Relaxed point defects in SbBF8 (Cmcm)

Each is one defect in a periodic cell, named by the atoms that it adds and removes. Nearby atoms may have rearranged, and its site needn't be the most stable one. Unless it was free, the lattice is the bulk crystal's, which may come from another functional.

One Sb vacancy (B12F96Sb11, net moment 1 μB), relaxed in r2SCAN+rVV10:
119
Lattice="-8.6233 -6.8561 6.5049 -17.2466 0 13.0098 0 13.7121 -13.0098" pbc="T T T"
F -2.875 11.78 -10.303
B -5.75 9.404 -8.185
F -4.645 10.467 -8.134
Sb -5.788 12.192 -8.097
F -5.773 8.719 -7.061
F -2.893 8.554 -6.757
F -8.654 11.616 -5.981
F -9.821 7.482 -5.458
F -4.37 7.246 -4.909
B -9.052 11.167 -4.81
F -6.962 9.626 -4.717
F -9.859 10.136 -4.743
F -7.312 8.296 -4.476
F -5.739 4.924 -3.857
F -8.617 5.145 -3.651
F -2.856 5.24 -3.473
F -11.497 12.057 -3.463
F -11.512 8.774 -2.772
F -8.988 7.485 -2.473
Sb -8.55 5.579 -1.853
F -10.398 6.287 -1.826
F -6.861 6.331 -1.831
B -2.956 2.606 -1.685
F -4.035 3.699 -1.678
F -9.709 3.826 -1.657
B -8.622 2.764 -1.622
F -7.493 3.784 -1.645
F -12.936 6.443 -1.554
B -11.506 9.43 -1.63
F -12.622 10.485 -1.632
F -2.994 1.942 -0.551
F -8.639 2.134 -0.454
F -11.488 8.798 -0.467
F -5.779 1.68 -0.229
F -14.386 8.47 -0.238
F -8.655 5.618 0
F -14.415 5.082 0.249
F -17.262 11.918 0.16
F -11.514 4.904 0.484
F -10.017 0.356 1.538
F -7.22 0.362 1.62
F -4.242 0.379 1.589
Sb -11.491 1.462 1.592
Sb -5.738 1.459 1.616
F -12.618 3.19 1.634
F -10.376 3.203 1.611
B -11.503 4.251 1.632
F -18.634 7.206 1.643
F -15.867 7.204 1.643
F -12.924 7.193 1.638
Sb -14.392 8.309 1.615
F -18.992 10.047 1.61
F -15.5 10.046 1.565
F -6.867 3.193 1.658
F -8.64 -1.915 2.808
F -17.256 4.885 2.803
F -11.499 4.879 2.794
F -5.757 -1.668 3.059
F -14.358 5.096 3.054
F -11.447 1.624 3.443
F -20.116 8.537 3.476
F -8.596 1.856 3.688
F -17.252 8.931 3.748
F -14.22 1.882 3.939
F -6.89 -3.257 4.85
F -15.875 6.457 4.84
F -10.414 -3.227 4.859
Sb -11.475 -1.466 4.886
F -9.968 -0.406 4.927
F -7.266 -0.422 4.932
F -12.919 -0.327 4.922
F -19.004 3.633 4.866
F -15.444 3.614 4.944
Sb -20.125 5.365 4.895
Sb -14.381 5.379 4.89
F -21.603 6.466 4.898
F -18.65 6.47 4.914
B -14.277 2.596 5.042
F -13.201 3.679 5
F -14.316 2.026 6.236
F -11.472 1.648 6.287
F -17.211 1.693 6.374
F -9.023 -5.668 6.551
F -11.49 -1.706 6.733
F -20.133 5.138 6.741
F -23.005 4.844 6.85
F -14.392 -1.945 7.021
F -17.239 4.873 7.002
B -22.993 4.237 8.026
F -13.249 -3.66 8.131
F -12.959 0.351 8.14
F -21.88 3.184 8.06
B -14.373 -2.607 8.163
F -18.743 0.403 8.209
Sb -17.247 1.478 8.221
F -18.371 3.212 8.193
F -16.129 3.215 8.224
B -17.252 4.268 8.176
F -15.768 0.381 8.253
F -14.355 -1.984 9.33
F -17.239 -1.733 9.479
F -14.349 -5.228 9.973
F -23.013 1.71 9.96
F -17.277 1.692 10.071
F -20.19 1.996 10.152
B -17.234 -4.334 11.333
F -18.369 -3.297 11.304
F -16.125 -3.267 11.315
Sb -17.272 -1.547 11.332
F -18.787 -0.497 11.295
F -15.834 -0.391 11.349
F -21.547 -0.349 11.357
F -17.233 -4.947 12.504
F -23.01 -1.612 13.251
F -20.104 -1.994 13.415
Sb -20.11 -5.397 14.641
F -21.232 -3.658 14.613
B -20.115 -2.611 14.584
F -22.984 -4.901 16.653
